Relaxed structures from a DFT study of (3-aminopropyl)triethoxysilane adsorbed on hydroxylated α-Al2O3(0001), with 15.3 bridging OH per nm²

They can include metastable forms and reference structures, such as a clean host or a free molecule. Learned potentials proposed many of the starting structures, and made any amorphous part.

A slab (Al49C9H44NO87Si), relaxed in r2SCAN+rVV10 with the first 35 atoms held:
191
Lattice="12.5758 0 0 -6.2879 10.891 0 0 0 31" pbc="T T F"
Al 0.001 0 5
Al 8.085 1.556 5
Al 3.594 3.112 5
Al -0.897 4.668 5
Al 7.187 6.224 5
Al 2.696 7.78 5
Al -1.796 9.335 5
O 11.002 0.59 5.137
O 1.299 1.069 5.137
O 3.871 1.453 5.137
O 6.511 2.146 5.137
O 9.383 2.625 5.137
O -0.621 3.009 5.137
O 2.019 3.702 5.137
O 4.892 4.181 5.137
O 7.464 4.565 5.137
O -2.472 5.258 5.137
O 0.401 5.737 5.137
O 2.972 6.121 5.137
O 5.612 6.814 5.137
O -4.091 7.293 5.137
O -1.519 7.677 5.137
O 1.121 8.369 5.137
O 3.994 8.848 5.137
O 6.565 9.233 5.137
O -3.37 9.925 5.137
O -0.498 10.404 5.137
O 2.074 10.789 5.137
Al 5.391 1.038 6.002
Al 0.899 2.594 6.002
Al 8.984 4.149 6.002
Al 4.492 5.705 6.002
Al 0.001 7.261 6.002
Al -4.49 8.817 6.002
Al 3.594 10.373 6.002
Al 2.696 0.519 6.28
Al 10.78 2.075 6.281
Al 6.289 3.631 6.281
Al 1.797 5.187 6.28
Al -2.694 6.743 6.281
Al 5.391 8.298 6.281
Al 0.899 9.854 6.281
O 4.277 0.064 7.28
O 6.79 0.558 7.28
O 9.598 0.932 7.281
O -0.217 1.62 7.28
O 2.296 2.114 7.273
O 5.108 2.487 7.278
O 7.868 3.177 7.282
O 10.381 3.671 7.279
O 0.612 4.045 7.276
O 3.377 4.734 7.275
O 5.892 5.228 7.277
O 8.699 5.601 7.281
O -1.116 6.29 7.281
O 1.398 6.784 7.279
O 4.209 7.157 7.279
O 6.971 7.845 7.282
O -3.092 8.338 7.28
O -0.283 8.713 7.281
O 2.479 9.4 7.283
O 4.992 9.894 7.28
O -4.774 10.267 7.28
Al 3.592 3.11 8.147
Al 8.086 1.554 8.151
Al -0.897 4.667 8.151
Al 7.187 6.222 8.153
Al 2.697 7.776 8.154
Al -1.795 9.335 8.151
Al -6.285 10.889 8.151
Al 5.386 1.042 8.613
Al 0.897 2.593 8.609
Al 8.979 4.152 8.613
Al 4.489 5.704 8.609
Al -0.002 7.262 8.61
Al -4.492 8.818 8.613
Al 3.592 10.37 8.612
O 8.364 0.119 9.47
O 11.185 0.476 9.47
O 1.111 0.963 9.466
O 3.861 1.671 9.452
O 6.701 2.029 9.473
O 9.199 2.521 9.468
O -0.624 3.231 9.461
O 2.204 3.59 9.451
O 4.707 4.075 9.452
O 7.462 4.786 9.47
O -2.29 5.145 9.474
O 0.209 5.63 9.459
O 2.969 6.344 9.458
O 5.798 6.7 9.469
O 8.3 7.189 9.47
O -1.517 7.903 9.468
O 1.303 8.258 9.473
O 3.805 8.742 9.471
O 6.564 9.454 9.466
O -3.186 9.814 9.473
O -0.681 10.305 9.472
Al 2.696 0.523 10.397
Al 10.783 2.075 10.38
Al 6.278 3.624 10.397
Al 1.792 5.176 10.379
Al -2.692 6.743 10.385
Al 5.39 8.294 10.386
Al 0.902 9.851 10.383
Al 12.554 0.019 10.72
Al 8.068 1.577 10.723
Al 3.58 3.13 10.712
Al -0.912 4.688 10.725
Al 7.166 6.239 10.726
Al 2.669 7.784 10.729
Al -1.817 9.363 10.722
O 5.112 2.661 11.54
H 4.796 0.637 11.645
O 9.613 1.102 11.571
O -0.412 1.55 11.624
O 2.442 2.009 11.592
H 0.337 2.172 11.604
O 7.681 3.103 11.635
O -2.036 3.555 11.619
H 8.431 3.722 11.632
O 0.623 4.211 11.565
O 3.172 4.656 11.602
O 6.035 5.114 11.605
H 3.917 5.28 11.604
O 8.71 5.771 11.576
O -1.313 6.217 11.627
O 1.54 6.657 11.597
H -0.551 6.824 11.629
O 4.218 7.316 11.564
O 6.765 7.764 11.634
O -2.936 8.226 11.618
O -0.277 8.891 11.583
O 2.28 9.314 11.638
O 5.143 9.778 11.616
H 3.049 9.91 11.646
O -4.771 10.435 11.571
O -2.218 10.881 11.636
O 6.973 0.438 11.653
H 7.517 8.38 11.651
H 7.476 0.086 12.394
H -1.603 3.261 12.425
H 6.375 4.8 12.445
H 1.859 6.314 12.438
H -2.514 7.93 12.428
H 5.555 9.475 12.429
H 9.781 1.391 12.468
H 2.792 1.847 12.473
H 5.279 2.797 12.495
H 0.839 4.462 12.471
H 8.86 6.061 12.475
H 4.386 7.543 12.478
H -0.142 9.221 12.471
H -4.603 10.713 12.471
H 4.481 4.801 13.67
H 0.828 1.925 13.774
H 6.958 2.92 13.855
H -0.377 6.08 13.917
H 6.035 1.593 14.002
H 1.368 7.871 13.996
N 6.035 2.598 14.136
H 2.634 0.186 14.229
O 1.43 5.183 14.158
O 2.542 2.755 14.569
C 1.406 1.894 14.703
C 4.256 4.983 14.723
C 0.41 6.058 14.675
H 4.188 6.073 14.827
C 0.959 7.448 14.917
C 1.901 0.491 14.983
Si 2.547 4.331 15.008
H -5.217 10.671 14.975
H 0.159 8.104 15.271
H 6.316 5.005 15.367
H 0.758 2.244 15.517
C 5.673 2.968 15.5
C 5.394 4.464 15.614
H 0.009 5.632 15.598
H 1.741 7.43 15.68
H 4.771 2.405 15.753
H 2.392 0.437 15.957
H 6.444 2.699 16.238
O 2.038 4.481 16.564
H 5.19 4.694 16.666
H 3.348 3.071 17.359
C 2.472 3.666 17.646
H 1.67 2.959 17.89
H 3.602 5.222 18.614
C 2.79 4.531 18.845
H 1.916 5.115 19.132
H 3.091 3.913 19.693

A slab (Al49C9H44NO87Si), relaxed in r2SCAN+rVV10 with the first 35 atoms held:
191
Lattice="12.5758 0 0 -6.2879 10.891 0 0 0 31" pbc="T T F"
Al 0.001 0 5
Al 8.085 1.556 5
Al 3.594 3.112 5
Al -0.897 4.668 5
Al 7.187 6.224 5
Al 2.696 7.78 5
Al -1.796 9.335 5
O 11.002 0.59 5.137
O 1.299 1.069 5.137
O 3.871 1.453 5.137
O 6.511 2.146 5.137
O 9.383 2.625 5.137
O -0.621 3.009 5.137
O 2.019 3.702 5.137
O 4.892 4.181 5.137
O 7.464 4.565 5.137
O -2.472 5.258 5.137
O 0.401 5.737 5.137
O 2.972 6.121 5.137
O 5.612 6.814 5.137
O -4.091 7.293 5.137
O -1.519 7.677 5.137
O 1.121 8.369 5.137
O 3.994 8.848 5.137
O 6.565 9.233 5.137
O -3.37 9.925 5.137
O -0.498 10.404 5.137
O 2.074 10.789 5.137
Al 5.391 1.038 6.002
Al 0.899 2.594 6.002
Al 8.984 4.149 6.002
Al 4.492 5.705 6.002
Al 0.001 7.261 6.002
Al -4.49 8.817 6.002
Al 3.594 10.373 6.002
Al 2.696 0.519 6.28
Al 10.78 2.076 6.281
Al 6.289 3.631 6.28
Al 1.797 5.187 6.281
Al -2.694 6.742 6.281
Al 5.391 8.298 6.281
Al 0.899 9.854 6.28
O 4.276 0.064 7.281
O 6.79 0.558 7.276
O 9.599 0.931 7.278
O -0.217 1.621 7.282
O 2.297 2.115 7.278
O 5.105 2.488 7.276
O 7.869 3.178 7.277
O 10.383 3.671 7.277
O 0.614 4.045 7.28
O 3.375 4.734 7.28
O 5.889 5.227 7.278
O 8.699 5.601 7.278
O -1.113 6.29 7.28
O 1.4 6.783 7.28
O 4.208 7.157 7.28
O 6.97 7.844 7.282
O -3.092 8.338 7.279
O -0.282 8.712 7.28
O 2.479 9.4 7.281
O 4.993 9.894 7.28
O -4.775 10.267 7.279
Al 0.002 -0.001 8.149
Al 8.087 1.556 8.146
Al 3.594 3.11 8.151
Al -0.898 4.668 8.155
Al 7.188 6.22 8.154
Al 2.697 7.779 8.151
Al -1.794 9.333 8.151
Al 5.388 1.038 8.609
Al 0.893 2.595 8.612
Al 8.982 4.149 8.611
Al 4.489 5.705 8.61
Al -0.002 7.262 8.613
Al -4.493 8.814 8.611
Al 3.592 10.375 8.613
O 8.363 0.118 9.466
O 11.182 0.477 9.479
O 1.114 0.962 9.462
O 3.868 1.674 9.461
O 6.694 2.034 9.457
O 9.197 2.515 9.455
O -0.622 3.231 9.468
O 2.2 3.586 9.472
O 4.701 4.073 9.458
O 7.462 4.788 9.461
O -2.287 5.151 9.461
O 0.213 5.633 9.469
O 2.971 6.345 9.466
O 5.793 6.701 9.471
O 8.296 7.188 9.471
O -1.52 7.9 9.466
O 1.305 8.259 9.473
O 3.808 8.745 9.47
O 6.564 9.453 9.465
O -3.186 9.811 9.469
O -0.684 10.3 9.467
Al 2.697 0.518 10.379
Al 10.776 2.079 10.404
Al 6.284 3.624 10.385
Al 1.794 5.184 10.383
Al -2.694 6.739 10.386
Al 5.391 8.293 10.387
Al 0.901 9.856 10.395
Al 12.559 0.012 10.714
Al 8.064 1.578 10.708
Al 3.578 3.13 10.723
Al -0.929 4.678 10.73
Al 7.161 6.232 10.729
Al 2.671 7.802 10.721
Al -1.817 9.355 10.722
O 6.938 0.451 11.595
H 4.824 0.618 11.611
O 9.593 1.115 11.599
O -0.4 1.532 11.62
O 2.454 1.997 11.619
H 0.34 2.164 11.632
O 5.113 2.658 11.569
O 7.669 3.1 11.613
O 10.515 3.556 11.582
H 8.419 3.72 11.606
O 0.622 4.212 11.575
O 3.176 4.661 11.622
O 6.029 5.105 11.592
H 3.935 5.271 11.616
O 8.707 5.768 11.569
O -1.32 6.207 11.634
O 1.551 6.667 11.617
H -0.565 6.82 11.649
O 4.209 7.33 11.582
O 6.764 7.758 11.637
O -2.938 8.223 11.617
O -0.278 8.88 11.572
O 2.272 9.32 11.639
O 5.154 9.775 11.623
O -4.761 10.43 11.566
O -2.211 10.884 11.626
H 7.524 8.365 11.653
H 3.016 9.945 11.673
H 7.331 0.246 12.447
H 2.888 1.699 12.423
H 6.33 4.774 12.445
H 1.975 6.372 12.427
H -2.523 7.918 12.428
H 5.586 9.469 12.425
H 9.673 1.503 12.473
H 5.309 2.928 12.475
H -1.839 3.329 12.505
H 0.757 4.52 12.471
H 8.867 6.017 12.479
H 4.347 7.652 12.473
H -0.107 9.152 12.473
H -4.594 10.71 12.465
H -0.97 1.747 13.579
H 5.483 0.502 13.762
H 4.012 4.606 13.835
H 8.928 3.832 13.942
H 5.772 6.395 13.94
N -1.357 2.501 14.145
H 1.075 9.723 14.121
O 5.808 3.718 14.159
H -0.572 3.055 14.471
O 7.126 1.407 14.627
C 4.771 4.606 14.62
C 6.054 0.456 14.694
C 5.308 6.003 14.848
H 9.68 1.324 14.906
H -0.442 9.214 14.893
C 0.35 9.967 14.903
C 8.58 3.816 14.98
Si 6.94 2.966 15.08
H 4.489 6.67 15.133
H 8.381 4.862 15.246
C 10.409 2.052 15.275
H 5.375 0.713 15.517
H 4.34 4.199 15.538
H 6.043 6.014 15.657
C 9.677 3.24 15.891
H 0.868 9.906 15.863
H 11.002 1.549 16.052
H -2.154 4.015 16.111
O 6.311 3.026 16.598
H 9.265 2.942 16.86
H 7.461 1.482 17.384
C 6.648 2.161 17.674
H 5.774 1.538 17.897
H 7.912 3.583 18.689
C 7.033 2.97 18.892
H 6.215 3.633 19.177
H 7.256 2.312 19.735

A slab (Al49C9H44NO87Si), relaxed in r2SCAN+rVV10 with the first 35 atoms held:
191
Lattice="12.5758 0 0 -6.2879 10.891 0 0 0 31" pbc="T T F"
Al 0.001 0 5
Al 8.085 1.556 5
Al 3.594 3.112 5
Al -0.897 4.668 5
Al 7.187 6.224 5
Al 2.696 7.78 5
Al -1.796 9.335 5
O 11.002 0.59 5.137
O 1.299 1.069 5.137
O 3.871 1.453 5.137
O 6.511 2.146 5.137
O 9.383 2.625 5.137
O -0.621 3.009 5.137
O 2.019 3.702 5.137
O 4.892 4.181 5.137
O 7.464 4.565 5.137
O -2.472 5.258 5.137
O 0.401 5.737 5.137
O 2.972 6.121 5.137
O 5.612 6.814 5.137
O -4.091 7.293 5.137
O -1.519 7.677 5.137
O 1.121 8.369 5.137
O 3.994 8.848 5.137
O 6.565 9.233 5.137
O -3.37 9.925 5.137
O -0.498 10.404 5.137
O 2.074 10.789 5.137
Al 5.391 1.038 6.002
Al 0.899 2.594 6.002
Al 8.984 4.149 6.002
Al 4.492 5.705 6.002
Al 0.001 7.261 6.002
Al -4.49 8.817 6.002
Al 3.594 10.373 6.002
Al 2.696 0.519 6.28
Al 10.78 2.075 6.281
Al 6.289 3.631 6.281
Al 1.797 5.187 6.281
Al -2.694 6.742 6.281
Al 5.391 8.299 6.281
Al 0.898 9.855 6.281
O 4.274 0.066 7.277
O 6.789 0.56 7.276
O 9.598 0.933 7.28
O -0.216 1.622 7.281
O 2.297 2.117 7.279
O 5.107 2.49 7.277
O 7.869 3.177 7.281
O 10.383 3.671 7.279
O 0.616 4.045 7.28
O 3.376 4.734 7.281
O 5.891 5.228 7.278
O 8.7 5.6 7.28
O -1.114 6.288 7.281
O 1.4 6.782 7.28
O 4.208 7.156 7.28
O 6.97 7.844 7.282
O -3.092 8.337 7.276
O -0.283 8.71 7.277
O 2.478 9.4 7.281
O 4.992 9.894 7.278
O -4.776 10.268 7.277
Al -1.795 9.335 8.147
Al -6.286 10.89 8.149
Al 8.085 1.554 8.153
Al 3.597 3.112 8.15
Al -0.897 4.667 8.151
Al 7.189 6.22 8.154
Al 2.696 7.779 8.15
Al 5.39 1.037 8.61
Al 0.898 2.596 8.611
Al 8.979 4.149 8.612
Al 4.49 5.707 8.61
Al -0.002 7.263 8.612
Al -4.494 8.815 8.61
Al 3.589 10.375 8.613
O 8.358 0.121 9.465
O 11.188 0.477 9.468
O 1.114 0.966 9.466
O 3.869 1.679 9.458
O 6.694 2.035 9.467
O 9.2 2.52 9.465
O -0.62 3.234 9.466
O 2.202 3.591 9.476
O 4.703 4.08 9.463
O 7.462 4.788 9.465
O -2.288 5.144 9.472
O 0.215 5.633 9.468
O 2.972 6.345 9.468
O 5.796 6.701 9.472
O 8.299 7.187 9.468
O -1.521 7.896 9.464
O 1.302 8.257 9.473
O 3.81 8.744 9.465
O 6.566 9.456 9.464
O -3.189 9.81 9.46
O -0.685 10.295 9.453
Al 2.698 0.516 10.378
Al 10.783 2.074 10.383
Al 6.284 3.625 10.393
Al 1.797 5.187 10.387
Al -2.694 6.742 10.389
Al 5.395 8.297 10.385
Al 0.89 9.853 10.4
Al 12.557 0.021 10.721
Al 8.064 1.571 10.726
Al 3.58 3.127 10.72
Al -0.92 4.69 10.723
Al 7.167 6.24 10.727
Al 2.675 7.805 10.718
Al -1.816 9.35 10.713
O 6.924 0.451 11.591
H 4.833 0.599 11.601
O 9.613 1.096 11.559
O -0.418 1.542 11.63
O 2.457 2 11.623
O 5.114 2.682 11.585
O 7.676 3.104 11.617
O -2.037 3.554 11.619
H 8.429 3.719 11.627
O 0.622 4.219 11.579
O 3.177 4.66 11.636
O 6.046 5.113 11.616
H 3.93 5.277 11.626
O 8.71 5.767 11.574
O -1.316 6.214 11.63
O 1.553 6.672 11.614
H -0.571 6.839 11.646
O 4.214 7.325 11.576
O 6.767 7.765 11.631
O -2.943 8.224 11.611
O -0.288 8.902 11.593
O 2.281 9.328 11.618
O 5.15 9.777 11.616
H 3.022 9.958 11.634
O -4.765 10.439 11.57
O -2.215 10.882 11.594
H 0.337 2.153 11.655
H 7.523 8.377 11.651
H 2.888 1.69 12.425
H -1.617 3.251 12.428
H 6.435 4.769 12.424
H 1.956 6.387 12.437
H -2.534 7.952 12.436
H 5.57 9.487 12.429
H 7.18 0.157 12.471
H 9.791 1.341 12.467
H 5.196 3.023 12.492
H 0.759 4.519 12.477
H 8.871 6.045 12.475
H 4.376 7.628 12.469
H -0.202 9.254 12.488
H -4.606 10.726 12.469
H 4.74 1.301 13.638
H 3.87 4.123 13.72
H 7.129 2.094 13.782
H 1.933 8.949 13.891
H 0.072 7.298 13.972
H 8.586 1.192 14.219
H 8.986 3.641 14.197
N 4.737 3.911 14.215
H 5.214 4.8 14.314
O 0.205 9.947 14.316
H 3.777 0.087 14.411
C 4.451 0.925 14.622
C 7.828 1.89 14.6
C 1.201 8.976 14.703
H 2.747 2.217 14.949
C 0.556 7.622 14.896
C 8.474 3.179 15.045
H 1.314 6.88 15.165
Si 5.959 0.187 15.393
C 3.718 2.011 15.419
H 7.719 3.878 15.411
C 4.475 3.328 15.536
H 1.702 9.306 15.621
O 7.16 1.262 15.703
H -0.189 7.658 15.694
H 9.194 3.002 15.846
H 5.44 3.155 16.021
H 3.9 4.003 16.187
H 3.493 1.654 16.429
O -0.67 10.381 16.827
H 1.066 10.775 17.89
C 0 10.602 18.066
H 5.816 1.803 18.233
H -0.105 9.682 18.647
C 5.684 0.884 18.807
H 4.617 0.723 18.972
H 6.169 1.014 19.777

A slab (Al49C9H44NO87Si), relaxed in r2SCAN+rVV10 with the first 35 atoms held:
191
Lattice="12.5758 0 0 -6.2879 10.891 0 0 0 31" pbc="T T F"
Al 0.001 0 5
Al 8.085 1.556 5
Al 3.594 3.112 5
Al -0.897 4.668 5
Al 7.187 6.224 5
Al 2.696 7.78 5
Al -1.796 9.335 5
O 11.002 0.59 5.137
O 1.299 1.069 5.137
O 3.871 1.453 5.137
O 6.511 2.146 5.137
O 9.383 2.625 5.137
O -0.621 3.009 5.137
O 2.019 3.702 5.137
O 4.892 4.181 5.137
O 7.464 4.565 5.137
O -2.472 5.258 5.137
O 0.401 5.737 5.137
O 2.972 6.121 5.137
O 5.612 6.814 5.137
O -4.091 7.293 5.137
O -1.519 7.677 5.137
O 1.121 8.369 5.137
O 3.994 8.848 5.137
O 6.565 9.233 5.137
O -3.37 9.925 5.137
O -0.498 10.404 5.137
O 2.074 10.789 5.137
Al 5.391 1.038 6.002
Al 0.899 2.594 6.002
Al 8.984 4.149 6.002
Al 4.492 5.705 6.002
Al 0.001 7.261 6.002
Al -4.49 8.817 6.002
Al 3.594 10.373 6.002
Al 2.696 0.519 6.281
Al 10.781 2.075 6.281
Al 6.288 3.631 6.28
Al 1.797 5.187 6.281
Al -2.695 6.743 6.281
Al 5.39 8.298 6.281
Al 0.899 9.854 6.28
O 4.275 0.066 7.282
O 6.789 0.559 7.279
O 9.598 0.932 7.278
O -0.215 1.621 7.282
O 2.298 2.114 7.279
O 5.106 2.487 7.279
O 7.868 3.176 7.28
O 10.383 3.671 7.278
O 0.615 4.044 7.278
O 3.376 4.733 7.279
O 5.891 5.227 7.277
O 8.699 5.599 7.279
O -1.115 6.289 7.281
O 1.399 6.782 7.279
O 4.207 7.156 7.278
O 6.97 7.845 7.28
O -3.092 8.338 7.279
O -0.284 8.713 7.28
O 2.478 9.4 7.28
O 4.992 9.894 7.278
O -4.774 10.268 7.28
Al 8.087 1.554 8.147
Al 3.595 3.112 8.15
Al -0.896 4.666 8.15
Al 7.187 6.223 8.152
Al 2.697 7.778 8.151
Al -1.796 9.334 8.152
Al -6.285 10.888 8.155
Al 5.386 1.038 8.612
Al 0.897 2.591 8.612
Al 8.98 4.15 8.61
Al 4.49 5.706 8.61
Al -0.003 7.262 8.611
Al -4.495 8.816 8.614
Al 3.594 10.372 8.61
O 8.36 0.12 9.46
O 11.188 0.477 9.468
O 1.113 0.964 9.471
O 3.871 1.675 9.47
O 6.691 2.033 9.475
O 9.2 2.518 9.46
O -0.62 3.232 9.465
O 2.2 3.588 9.469
O 4.702 4.072 9.456
O 7.46 4.786 9.463
O -2.289 5.144 9.469
O 0.213 5.632 9.465
O 2.972 6.345 9.465
O 5.793 6.701 9.465
O 8.3 7.185 9.463
O -1.52 7.9 9.466
O 1.304 8.256 9.468
O 3.807 8.742 9.465
O 6.562 9.456 9.464
O -3.186 9.813 9.472
O -0.684 10.3 9.468
Al 2.695 0.518 10.393
Al 10.785 2.072 10.383
Al 6.284 3.631 10.39
Al 1.796 5.185 10.383
Al -2.695 6.741 10.388
Al 5.391 8.294 10.395
Al 0.898 9.853 10.382
Al 12.554 0.013 10.73
Al 8.069 1.573 10.713
Al 3.573 3.13 10.718
Al -0.921 4.688 10.721
Al 7.163 6.234 10.723
Al 2.676 7.798 10.721
Al -1.819 9.356 10.725
O 6.946 0.449 11.617
O 9.609 1.097 11.558
O -0.423 1.538 11.634
O 2.449 2.003 11.617
O 5.107 2.68 11.6
O 7.69 3.102 11.609
O -2.042 3.552 11.612
H 8.435 3.729 11.604
O 0.619 4.218 11.578
O 3.175 4.662 11.612
O 6.026 5.109 11.588
H 3.927 5.28 11.609
O 8.707 5.765 11.567
O -1.319 6.209 11.629
O 1.549 6.669 11.613
H -0.566 6.823 11.65
O 4.209 7.338 11.592
O 6.765 7.762 11.61
O -2.94 8.221 11.616
H 7.511 8.382 11.648
O -0.274 8.883 11.57
O 2.278 9.329 11.617
O 5.14 9.775 11.608
H 3.037 9.938 11.598
O -4.764 10.433 11.569
O -2.216 10.878 11.634
H 4.824 0.603 11.664
H 0.334 2.148 11.661
H 7.364 0.146 12.428
H 2.857 1.709 12.435
H -1.636 3.259 12.431
H 1.967 6.38 12.428
H -2.54 7.927 12.437
H 9.787 1.336 12.466
H 5.215 3.08 12.468
H 0.753 4.531 12.472
H 6.246 4.818 12.484
H 8.85 6.034 12.474
H 4.358 7.659 12.485
H -0.115 9.152 12.475
H 5.458 9.499 12.474
H -4.604 10.666 12.482
H 7.245 3.313 13.563
H 6.793 6.393 13.594
H 3.25 10.153 13.695
H 4.397 5.505 13.791
H 2.523 3.974 14.123
H 10.934 0.21 14.233
N 6.523 3.617 14.221
H 2.989 6.425 14.348
H 5.989 2.782 14.44
H 7.815 7.457 14.486
H 8.759 5.154 14.553
C 3.727 5.664 14.64
C 7.142 6.599 14.607
C 3.775 10.534 14.571
O 5.122 8.545 14.767
C 3.04 4.369 15.001
H 9.398 0.316 15.119
C 7.916 5.417 15.207
H 3.778 3.632 15.323
C 7.099 4.156 15.459
C 4.199 9.395 15.466
Si 5.695 7.218 15.572
H 2.325 4.515 15.812
O 4.462 6.15 15.768
H 3.323 8.808 15.774
H 7.744 3.427 15.97
H 6.273 4.385 16.139
H 8.358 5.721 16.161
H 4.684 9.773 16.373
O 6.174 7.596 17.084
H 4.329 7.591 18.043
H 5.298 5.326 18.293
C 5.394 7.473 18.272
C 5.636 6.137 18.939
H 5.69 8.294 18.93
H 6.699 6.003 19.146
H 5.09 6.077 19.883

A slab (Al49H21O84), relaxed in r2SCAN+rVV10 with the first 35 atoms held:
154
Lattice="12.5758 0 0 -6.2879 10.891 0 0 0 24" pbc="T T F"
Al 0.001 0 5
Al 8.085 1.556 5
Al 3.594 3.112 5
Al -0.897 4.668 5
Al 7.187 6.224 5
Al 2.696 7.78 5
Al -1.796 9.335 5
O 11.002 0.59 5.137
O 1.299 1.069 5.137
O 3.871 1.453 5.137
O 6.511 2.146 5.137
O 9.383 2.625 5.137
O -0.621 3.009 5.137
O 2.019 3.702 5.137
O 4.892 4.181 5.137
O 7.464 4.565 5.137
O -2.472 5.258 5.137
O 0.401 5.737 5.137
O 2.972 6.121 5.137
O 5.612 6.814 5.137
O -4.091 7.293 5.137
O -1.519 7.677 5.137
O 1.121 8.369 5.137
O 3.994 8.848 5.137
O 6.565 9.233 5.137
O -3.37 9.925 5.137
O -0.498 10.404 5.137
O 2.074 10.789 5.137
Al 5.391 1.038 6.002
Al 0.899 2.594 6.002
Al 8.984 4.149 6.002
Al 4.492 5.705 6.002
Al 0.001 7.261 6.002
Al -4.49 8.817 6.002
Al 3.594 10.373 6.002
Al 2.696 0.519 6.281
Al 10.78 2.075 6.281
Al 6.289 3.631 6.281
Al 1.797 5.187 6.281
Al -2.694 6.743 6.281
Al 5.39 8.299 6.281
Al 0.899 9.854 6.281
O 4.275 0.066 7.281
O 6.789 0.559 7.278
O 9.598 0.933 7.279
O -0.216 1.621 7.281
O 2.297 2.115 7.278
O 5.107 2.489 7.279
O 7.869 3.177 7.281
O 10.382 3.671 7.278
O 0.615 4.045 7.279
O 3.377 4.733 7.28
O 5.891 5.227 7.278
O 8.7 5.601 7.279
O -1.114 6.289 7.281
O 1.399 6.783 7.278
O 4.208 7.157 7.279
O 6.97 7.845 7.28
O -3.092 8.338 7.278
O -0.283 8.712 7.279
O 2.479 9.401 7.28
O 4.992 9.894 7.278
O -4.774 10.268 7.279
Al 8.086 1.555 8.15
Al 3.595 3.111 8.15
Al -0.897 4.666 8.15
Al 7.188 6.222 8.15
Al 2.696 7.778 8.15
Al -1.795 9.334 8.15
Al -6.286 10.89 8.15
Al 5.388 1.039 8.611
Al 0.896 2.594 8.611
Al 8.981 4.15 8.611
Al 4.489 5.706 8.611
Al -0.002 7.262 8.611
Al -4.494 8.818 8.611
Al 3.591 10.373 8.611
O 8.36 0.121 9.463
O 11.186 0.478 9.468
O 1.112 0.965 9.466
O 3.869 1.677 9.463
O 6.694 2.034 9.468
O 9.197 2.521 9.466
O -0.623 3.233 9.463
O 2.203 3.59 9.468
O 4.705 4.077 9.465
O 7.462 4.789 9.463
O -2.288 5.146 9.468
O 0.214 5.632 9.466
O 2.97 6.344 9.463
O 5.796 6.701 9.467
O 8.299 7.188 9.465
O -1.52 7.9 9.463
O 1.305 8.257 9.468
O 3.807 8.744 9.466
O 6.563 9.456 9.463
O -3.186 9.813 9.467
O -0.684 10.3 9.466
Al 2.696 0.518 10.385
Al 10.781 2.074 10.385
Al 6.289 3.63 10.385
Al 1.798 5.185 10.386
Al -2.693 6.741 10.386
Al 5.391 8.297 10.385
Al 0.9 9.853 10.385
Al 12.554 0.02 10.722
Al 8.063 1.577 10.721
Al 3.571 3.132 10.721
Al -0.92 4.688 10.721
Al 7.165 6.244 10.721
Al 2.673 7.8 10.722
Al -1.818 9.356 10.721
O 6.94 0.443 11.611
H 4.822 0.6 11.649
O 9.604 1.101 11.568
O -0.422 1.542 11.628
O 2.448 1.998 11.61
H 0.332 2.156 11.649
O 5.113 2.656 11.567
O 7.662 3.098 11.628
O -2.043 3.555 11.61
H 8.416 3.712 11.65
O 0.621 4.211 11.567
O 3.17 4.653 11.628
O 6.041 5.111 11.61
H 3.923 5.269 11.649
O 8.706 5.768 11.568
O -1.32 6.209 11.628
O 1.548 6.667 11.61
H -0.566 6.822 11.649
O 4.214 7.322 11.567
O 6.763 7.766 11.627
O -2.94 8.222 11.61
H 7.516 8.381 11.648
O -0.277 8.881 11.568
O 2.273 9.321 11.628
O 5.142 9.778 11.61
H 3.027 9.935 11.649
O -4.768 10.433 11.566
O -2.219 10.877 11.627
H 7.344 0.155 12.433
H 2.848 1.709 12.433
H -1.642 3.268 12.433
H 6.445 4.822 12.432
H 1.946 6.381 12.435
H -2.535 7.933 12.432
H 5.54 9.49 12.434
H 9.77 1.368 12.471
H 5.277 2.922 12.471
H 0.789 4.473 12.472
H 8.87 6.036 12.471
H 4.382 7.582 12.472
H -0.112 9.148 12.471
H -4.6 10.692 12.472

The free adsorbate (C9H23NO3Si), relaxed in r2SCAN+rVV10:
37
C9H23NO3Si
N 3.372 -1.046 -1.619
C 2.817 -0.948 -0.268
C 2.401 0.488 0.028
C 1.263 0.998 -0.865
Si -0.433 0.326 -0.542
O -1.554 1.075 -1.457
C -2.498 2.049 -1.026
C -1.842 3.384 -0.74
O -0.418 -1.27 -0.899
C -1.603 -2.062 -0.844
C -1.222 -3.508 -0.628
O -0.922 0.552 1.012
C -0.504 -0.25 2.111
C -0.104 0.634 3.271
H 4.288 -0.613 -1.654
H 3.498 -2.015 -1.884
H 1.94 -1.599 -0.228
H 3.514 -1.284 0.515
H 2.127 0.566 1.086
H 3.281 1.131 -0.098
H 1.518 0.806 -1.912
H 1.174 2.086 -0.768
H -3.23 2.147 -1.832
H -3.02 1.686 -0.135
H -1.296 3.737 -1.616
H -1.146 3.298 0.096
H -2.596 4.129 -0.479
H -2.154 -1.94 -1.782
H -2.255 -1.712 -0.032
H -0.691 -3.628 0.318
H -0.571 -3.851 -1.433
H -2.112 -4.14 -0.608
H -1.338 -0.9 2.4
H 0.327 -0.904 1.82
H 0.737 1.272 2.997
H 0.185 0.029 4.132
H -0.937 1.275 3.562
